Relaxed surfaces of ZnGeN2 (Pmc21)

Miller indices refer to the conventional cell with roughly a = 3.1 Å, b = 5.6 Å, c = 5.2 Å. A slab's termination, or an adsorbate's site, needn't be the most stable one. Unless it was free, the lattice is the bulk crystal's, which may come from another functional.

A (010) slab (6 Ge, 12 N and 6 Zn atoms), relaxed in r2SCAN:
24
Lattice="3.1058 0 0 0 5.1958 0 0 0 28.9164" pbc="T T F"
N 0 3.155 7.037
Zn 0 5.062 7.22
Ge 1.553 2.621 7.891
N 1.553 0.752 8.033
N 1.553 3.339 9.653
Ge 1.553 5.19 9.767
N 0 0.576 10.645
Zn 0 2.619 10.709
Zn 0 0.013 12.59
N 0 3.17 12.662
N 1.553 0.753 13.648
Ge 1.553 2.612 13.563
N 1.553 3.351 15.268
Ge 1.553 0.014 15.353
N 0 0.572 16.254
Zn 0 2.611 16.326
Zn 0 0.021 18.207
N 0 3.174 18.271
Ge 1.553 2.592 19.15
N 1.553 0.741 19.263
N 1.553 3.35 20.884
Ge 1.553 0.023 21.025
Zn 0 2.464 21.696
N 0 0.557 21.879
